Relaxed crystal structures

Y2Rh12Ge7 (P-6), relaxed in r2SCAN:
{"group": "P-6", "cell": {"a": 9.866, "c": 3.88}, "sites": [["Y", "1a", 0, 0, 0], ["Y", "1d", "1/3", "2/3", 0.5], ["Rh", "3j", 0.111, 0.397, 0], ["Rh", "3j", 0.3911, 0.2089, 0], ["Rh", "3k", 0.0488, 0.7736, 0.5], ["Rh", "3k", 0.5326, 0.0897, 0.5], ["Ge", "1e", "2/3", "1/3", 0], ["Ge", "3j", 0.0678, 0.6188, 0], ["Ge", "3k", 0.2628, 0.0418, 0.5]]}

YRh4Ge6 (I-42m), relaxed in r2SCAN:
{"group": "I-42m", "cell": {"a": 6.549, "c": 8.954}, "sites": [["Y", "2a", 0, 0, 0], ["Rh", "8i", 0.1828, 0.1828, 0.412], ["Ge", "4c", 0, 0.5, 0], ["Ge", "8i", 0.1709, 0.1709, 0.6946]]}

BaRh2Ge2 (I4/mmm), relaxed in r2SCAN:
{"group": "I4/mmm", "cell": {"a": 4.186, "c": 12.213}, "sites": [["Ba", "2a", 0, 0, 0], ["Rh", "4d", 0, 0.5, 0.25], ["Ge", "4e", 0, 0, 0.3513]]}

BaRh2Ge2 (P21/c), relaxed in r2SCAN:
{"group": "P2_1/c", "cell": {"a": 8.179, "b": 6.772, "c": 7.884, "beta": 92.84}, "sites": [["Ba", "4e", 0.234, 0.8849, 0.4949], ["Rh", "4e", 0.6245, 0.8981, 0.1106], ["Rh", "4e", 0.8561, 0.6652, 0.3305], ["Ge", "4e", 0.5595, 0.8483, 0.8115], ["Ge", "4e", 0.9253, 0.9203, 0.1336]]}

BaRh2Ge2 (I4/mmm), relaxed in revTPSS:
{"group": "I4/mmm", "cell": {"a": 4.174, "c": 11.837}, "sites": [["Ba", "2a", 0, 0, 0], ["Rh", "4d", 0, 0.5, 0.25], ["Ge", "4e", 0, 0, 0.3559]]}

Y3Rh2Cu (P-3m1), relaxed in r2SCAN:
{"group": "P-3m1", "cell": {"a": 4.847, "c": 11.913}, "sites": [["Y", "2c", 0, 0, 0.2476], ["Y", "2d", "1/3", "2/3", 0.0817], ["Y", "2d", "1/3", "2/3", 0.5835], ["Rh", "1a", 0, 0, 0], ["Rh", "1b", 0, 0, 0.5], ["Rh", "2d", "1/3", "2/3", 0.833], ["Cu", "2d", "1/3", "2/3", 0.3313]]}

Y4Rh7As6 (Im-3m), relaxed in r2SCAN:
{"group": "Im-3m", "cell": {"a": 8.362}, "sites": [["Y", "8c", 0.25, 0.25, 0.25], ["Rh", "2a", 0, 0, 0], ["Rh", "12d", 0.25, 0, 0.5], ["As", "12e", 0.3203, 0, 0]]}

Y2Rh3Ge5 (Ibam), relaxed in r2SCAN:
{"group": "Ibam", "cell": {"a": 10.055, "b": 11.853, "c": 5.95}, "sites": [["Y", "8j", 0.2289, 0.3657, 0], ["Rh", "4a", 0, 0, 0.25], ["Rh", "8j", 0.1069, 0.6419, 0], ["Ge", "4b", 0.5, 0, 0.25], ["Ge", "8g", 0, 0.2207, 0.25], ["Ge", "8j", 0.1629, 0.0979, 0]]}
